Relaxed structures from a DFT study of these cases:
- an O vacancy with added NH near the interface of amorphous HfO2 on amorphous InGa3Zn2O8
- an O vacancy near the interface of amorphous HfO2 on amorphous InGa3Zn2O8

They can include metastable forms and reference structures, such as a clean host or a free molecule. Learned potentials proposed many of the starting structures, and made any amorphous part.

A periodic cell (Ga30HHf40In10NO159Zn20), relaxed in HSE06:
261
Lattice="11 0 0 0 11 0 0 0 25.96" pbc="T T T"
O 6.251 8.416 0.017
Ga 0.858 4.856 0.163
O 0.641 1.351 0.406
Ga 1.793 9.375 0.566
O 4.503 5.757 0.736
O 4.289 10.994 0.666
O 10.268 5.853 0.931
O 0.463 8.117 0.856
O 3.424 8.466 0.91
Zn 4.766 1.894 0.997
In 9.761 2.443 1.113
O 7.718 9.971 1.29
O 1.817 5.519 1.649
Zn 7.298 0.853 1.694
O 7.177 5.854 1.702
Zn 7.067 7.972 1.776
In 9.784 9.803 1.829
O 1.044 10.382 1.96
O 6.22 2.623 2.14
Zn 5.697 4.583 2.075
Ga 4.493 9.777 2.093
Ga 1.407 1.294 2.157
O 3.154 2.032 2.195
Ga 0.503 6.777 2.256
O 0.593 3.03 2.407
In 3.458 6.768 2.449
O 8.999 7.783 2.353
O 9.348 0.857 2.477
O 8.906 3.734 2.55
Ga 8.887 5.622 2.533
Zn 2.609 3.851 2.7
O 5.209 8.079 2.861
O 5.773 0.05 2.981
O 1.716 7.849 3.139
O 4.218 4.915 3.369
O 10.589 5.797 3.539
O 3.34 10.166 3.479
Zn 7.551 2.88 3.612
Zn 4.046 1.008 3.712
Ga 1.507 9.652 3.734
Ga 0.152 4.074 3.894
O 10.29 9.634 3.975
O 1.166 0.751 4.095
O 8.186 6.046 4.3
In 10.079 0.782 4.509
In 9.037 7.957 4.495
Ga 6.736 10.641 4.468
O 1.886 4.291 4.566
Ga 5.43 7.87 4.713
O 7.08 8.877 4.682
O 8.017 0.947 4.948
O 3.47 6.905 4.883
O 10.242 2.957 5.035
O 6.602 3.564 5.089
Ga 3.454 5.06 5.16
O 3.677 1.954 5.285
Ga 7.215 5.189 5.553
O 1.608 9.297 5.589
O 5.89 6.428 5.714
O 5.857 0.218 5.978
In 1.902 1.236 6.031
Ga 2.759 8.026 6.131
Zn 5.063 2.904 6.162
O 4.571 8.684 6.348
O 9.729 7.891 6.445
O 10.793 0.314 6.567
Zn 0.009 9.311 6.693
Ga 7.426 1.084 6.765
Ga 10.444 3.388 6.803
O 4.066 4.526 6.834
Ga 4.738 10.365 7.126
O 1.046 2.627 7.322
O 10.537 5.134 7.284
O 7.94 5.18 7.272
Zn 5.663 7.22 7.417
O 3.026 10.999 7.398
O 6.304 2.313 7.568
O 9.08 2.317 7.565
Ga 9.116 6.609 7.613
O 2.055 7.419 7.712
O 8.289 10.745 7.781
Ga 9.887 0.64 8.193
O 7.407 7.637 8.216
Zn 0.926 5.893 8.26
O 5.774 10.392 8.627
In 7.688 3.594 8.665
O 0.418 9.786 8.666
Ga 4.199 4.662 8.766
O 4.551 6.644 8.891
Ga 7.447 9.394 8.856
Ga 2.2 10.332 8.911
Zn 1.758 2.648 9.036
Zn 5.443 1.548 9.188
O 3.753 2.878 9.18
O 10.207 6.885 9.194
Ga 2.858 7.388 9.45
O 6.007 4.609 9.574
O 2.378 5.455 9.584
O 3.465 9.175 9.582
O 1.939 0.775 9.976
O 9.874 0.964 10.023
Ga 10.732 8.666 10.009
O 7.177 2.024 10.062
O 8.951 9.279 10.116
In 6.305 6.614 10.211
O 8.872 4.137 10.427
O 6.419 8.802 10.477
O 1.36 7.837 10.61
Ga 9.567 5.844 10.656
Ga 4.876 9.89 10.67
O 4.812 0.715 10.79
O 1.074 3.155 10.761
Ga 8.284 0.9 11.016
Zn 0.456 0.431 11.117
In 3.282 1.988 11.236
O 8.145 6.817 11.155
Ga 1.815 4.809 11.368
Zn 7.179 3.43 11.514
O 0.03 5.436 11.659
Ga 7.955 8.76 11.672
O 3.479 4.008 11.753
O 5.049 6.664 11.872
O 0.086 9.582 11.861
In 10.231 3.159 12.052
O 7.716 10.617 12.195
O 4.536 9.404 12.394
O 8.225 2.042 12.513
Ga 1.139 8.035 12.506
Ga 4.694 5.053 12.557
O 10.892 1.264 12.775
O 2.714 0.942 12.927
O 6.239 4.152 12.95
O 2.124 6.335 12.862
Zn 5.676 8.059 13.186
O 1.155 3.695 13.364
H 8.616 4.749 13.435
O 7.588 8.179 13.356
O 10.603 7.436 13.473
Zn 10.34 10.406 13.451
Zn 3.425 10.233 13.617
N 9.501 4.316 13.691
Hf 0.254 5.542 13.87
Hf 7.37 0.784 14.077
Hf 1.424 1.889 14.118
O 2.097 8.633 14.079
O 4.342 5.234 14.415
Zn 8.907 7.422 14.54
O 5.652 2.017 14.686
Hf 3.182 6.912 14.724
O 8.905 10.656 14.716
Hf 5.826 4.014 15.035
O 4.92 7.934 14.973
O 0.555 10.921 15.087
O 6.096 10.606 15.281
O 8.35 2.084 15.366
O 1.685 5.651 15.388
O 2.855 2.339 15.528
O 3.307 10.549 15.533
O 0.071 2.385 15.62
O 7.409 5.015 15.615
O 10.145 5.864 15.667
Hf 9.27 3.959 15.872
Hf 9.867 0.835 16.101
Hf 4.584 0.976 16.111
O 7.962 7.857 16.167
Hf 1.567 9.476 16.151
Hf 6.168 8.84 16.431
O 2.691 7.679 16.607
O 10.999 8.101 16.7
O 5.431 3.931 17.009
Hf 0.718 6.21 17.096
Hf 1.815 3.004 17.175
O 0.016 4.111 17.171
O 5.495 7.166 17.547
O 10.133 10.369 17.486
O 5.934 1.191 17.604
O 8.487 4.264 17.731
Hf 9.145 8.48 17.744
Hf 6.889 5.604 17.776
O 9.507 1.834 17.883
O 3.503 1.904 17.902
O 4.958 9.686 17.932
O 7.505 9.693 17.881
O 2.18 10.068 17.893
O 2.232 4.821 18.035
Hf 3.692 8.07 18.435
O 1.041 1.709 18.487
O 8.26 6.834 18.688
Hf 5.287 2.837 18.789
O 10.777 5.765 18.948
Hf 10.062 3.639 18.956
O 1.668 7.504 18.997
Hf 10.093 0.407 19.233
Hf 6.415 10.93 19.204
Hf 2.692 0.483 19.307
O 6.114 4.742 19.406
O 10.145 8.434 19.547
O 3.846 6.448 19.676
O 6.92 2.084 19.794
Hf 1.787 5.612 19.93
O 4.636 0.922 19.98
O 3.271 9.412 20.093
O 8.375 10.797 20.099
O 0.793 10.78 20.172
O 0.764 3.863 20.317
O 8.876 4.523 20.316
O 4.224 3.439 20.441
O 9.908 2.055 20.45
Hf 9.468 6.511 20.458
Hf 0.976 8.767 20.516
O 6.148 9.753 20.918
O 2.38 1.595 21.11
Hf 4.739 5.33 21.178
Hf 7.561 3.278 21.278
O 0.414 6.793 21.286
O 8.062 7.696 21.329
Hf 0.58 2.257 21.539
O 2.664 5.596 21.752
Hf 8.103 9.64 21.795
Hf 4.382 9.055 21.867
O 10.276 9.472 21.932
Hf 4.216 2.008 21.998
O 6.627 4.929 21.984
O 5.287 7.19 22.012
O 2.289 8.443 22.145
O 6.221 2.156 22.514
O 9.127 5.748 22.522
O 4.248 10.969 22.532
O 8.693 2.807 22.898
O 4.235 3.969 22.902
Hf 7.224 6.704 22.958
O 0.492 3.453 23.124
Hf 1.634 6.777 23.077
O 0.437 0.929 23.242
O 7.135 8.746 23.453
O 8.671 10.75 23.484
Hf 10.662 10.147 23.739
Hf 9.681 4.339 23.823
O 3.17 1.711 24.019
O 0.351 8.215 23.983
O 4.255 8.929 24.017
Hf 7.101 2.231 24.414
O 3.092 6.359 24.414
O 0.295 5.793 24.495
O 5.777 5.979 24.469
Hf 3.933 10.864 24.566
O 6.091 0.329 24.71
Hf 1.28 2.169 24.683
Hf 4.138 4.492 24.777
O 8.412 6.743 24.767
O 8.023 3.996 24.978
O 1.929 10.32 24.976
Hf 7.494 9.938 25.126
O 5.421 3.023 25.41
Hf 10.184 7.364 25.389
Hf 4.613 7.465 25.364
O 10.667 3.496 25.521
O 2.325 3.825 25.463
O 9.603 9.432 25.489
Zn 7.225 5.528 25.794
O 8.223 1.367 25.898
